Relaxed structures: P-3m1 CaMg2Sb2(0001) on Fd-3m Ge(111)

3 cells of CaMg2Sb2(0001) on 4 of Ge(111), with [01-10] along [10-1]; the film is strained by −0.7% and −0.7% in the plane and +0.5% along its normal. The learned potential PET-MAD placed the film on the substrate, for up to three pairs of terminations. DFT then relaxed up to 6 Å on each side of the interface, with the rest of the substrate held and the rest of the film rigid, and the same atoms of each slab alone.

The interface (9 Ca, 56 Ge, 4 H, 18 Mg and 18 Sb atoms), relaxed in r2SCAN+rVV10:
105
Lattice="8.0016 0 0 -4.0008 6.9296 0 0 0 60.48" pbc="T T F"
H 2.011 1.156 7.768
H 6.012 1.156 7.768
H 0.01 4.621 7.768
H 4.011 4.621 7.768
Ge 2.009 1.157 9.31
Ge 6.01 1.157 9.31
Ge 0.009 4.622 9.31
Ge 4.01 4.622 9.31
Ge 0.008 2.312 10.089
Ge 4.009 2.312 10.089
Ge -1.992 5.776 10.089
Ge 2.008 5.776 10.089
Ge 0.007 2.311 12.534
Ge 4.008 2.311 12.534
Ge -1.993 5.775 12.534
Ge 2.008 5.775 12.534
Ge 0.007 0.001 13.356
Ge 4.008 0.001 13.356
Ge -1.993 3.465 13.356
Ge 2.007 3.465 13.356
Ge 0 0 15.805
Ge 4.001 0 15.805
Ge -2 3.465 15.805
Ge 2 3.465 15.805
Ge 2 1.155 16.622
Ge 6.001 1.155 16.622
Ge 0 4.62 16.622
Ge 4.001 4.62 16.622
Ge 2 1.155 19.072
Ge 6.001 1.155 19.072
Ge 0 4.62 19.072
Ge 4.001 4.62 19.072
Ge 0 2.31 19.889
Ge 4.001 2.31 19.889
Ge -2 5.775 19.889
Ge 2 5.775 19.889
Ge 0 2.31 22.339
Ge 4.001 2.31 22.339
Ge -2 5.775 22.339
Ge 2 5.775 22.339
Ge 0 0 23.155
Ge 4.001 0 23.155
Ge -2 3.465 23.155
Ge 2 3.465 23.155
Ge 0.015 0.009 25.613
Ge 5.997 3.446 25.617
Ge 1.986 3.48 25.614
Ge -0.005 6.926 25.63
Ge 6.005 1.139 26.443
Ge 2 1.181 26.435
Ge 3.99 4.628 26.396
Ge -0.026 4.619 26.453
Ge 2.054 1.135 28.902
Ge 5.979 1.122 28.918
Ge -0.021 4.641 28.933
Ge 4.027 4.606 28.853
Ge 0.01 2.291 29.724
Ge 4.008 2.335 29.747
Ge 2.03 5.743 29.708
Ge -2.03 5.771 29.763
Mg 5.105 2.342 32.18
Mg 1.441 4.776 32.169
Mg -2.602 6.728 32.189
Sb -0.018 2.306 32.485
Sb -0.005 6.92 33.212
Sb 3.969 4.62 33.324
Ca 6.649 0.022 34.922
Ca 2.631 2.286 34.915
Ca -1.333 4.605 34.915
Sb 1.311 0.001 36.773
Sb 5.325 2.305 36.773
Sb 1.311 4.606 36.772
Mg -0.017 2.306 37.708
Mg 3.984 4.616 37.708
Mg -0.017 6.926 37.708
Mg 5.316 2.304 39.68
Mg 1.315 4.614 39.68
Mg -2.685 6.924 39.68
Sb -0.018 2.306 40.618
Sb 3.983 4.616 40.618
Sb -0.018 6.926 40.618
Ca 2.65 2.306 42.482
Ca -1.351 4.616 42.482
Ca 2.65 6.926 42.482
Sb 5.318 2.307 44.343
Sb 1.317 4.617 44.343
Sb -2.683 6.926 44.343
Mg -0.017 2.306 45.281
Mg 3.984 4.616 45.281
Mg -0.017 6.926 45.281
Mg 5.316 2.304 47.253
Mg 1.315 4.614 47.253
Mg -2.685 6.924 47.253
Sb -0.018 2.306 48.191
Sb 3.983 4.616 48.191
Sb -0.018 6.926 48.191
Ca 2.651 2.307 50.029
Ca -1.35 4.617 50.029
Ca 2.651 6.927 50.029
Sb 5.314 2.307 51.989
Sb 1.313 4.617 51.989
Sb -2.688 6.927 51.989
Mg -0.022 2.309 52.607
Mg 3.978 4.619 52.607
Mg -0.022 6.929 52.607

The strained slab of P-3m1 CaMg2Sb2(0001) alone (9 Ca, 18 Mg and 18 Sb atoms), relaxed in r2SCAN+rVV10:
45
Lattice="8.0016 0 0 -4.0008 6.9296 0 0 0 33.6" pbc="T T F"
Mg 5.317 2.305 6.675
Mg 1.315 4.617 6.679
Mg -2.686 6.926 6.674
Sb -0.016 2.305 7.296
Sb 3.986 4.614 7.29
Sb -0.017 6.926 7.297
Ca 2.658 2.298 9.253
Ca -1.347 4.61 9.254
Ca 2.658 6.919 9.256
Sb 5.322 2.301 11.096
Sb 1.321 4.612 11.095
Sb -2.679 6.923 11.095
Mg -0.011 2.304 12.027
Mg 3.99 4.614 12.027
Mg -0.011 6.924 12.027
Mg 5.322 2.302 13.999
Mg 1.321 4.612 13.999
Mg -2.68 6.922 13.999
Sb -0.012 2.304 14.937
Sb 3.989 4.614 14.937
Sb -0.012 6.923 14.937
Ca 2.655 2.304 16.801
Ca -1.346 4.614 16.801
Ca 2.655 6.924 16.801
Sb 5.324 2.305 18.663
Sb 1.323 4.614 18.663
Sb -2.678 6.924 18.663
Mg -0.011 2.304 19.6
Mg 3.99 4.614 19.6
Mg -0.011 6.924 19.6
Mg 5.322 2.302 21.572
Mg 1.321 4.612 21.572
Mg -2.68 6.922 21.572
Sb -0.012 2.304 22.511
Sb 3.989 4.614 22.511
Sb -0.012 6.923 22.511
Ca 2.657 2.305 24.348
Ca -1.344 4.615 24.348
Ca 2.657 6.925 24.348
Sb 5.32 2.305 26.308
Sb 1.319 4.615 26.308
Sb -2.682 6.925 26.308
Mg -0.016 2.307 26.926
Mg 3.984 4.617 26.926
Mg -0.016 6.927 26.926
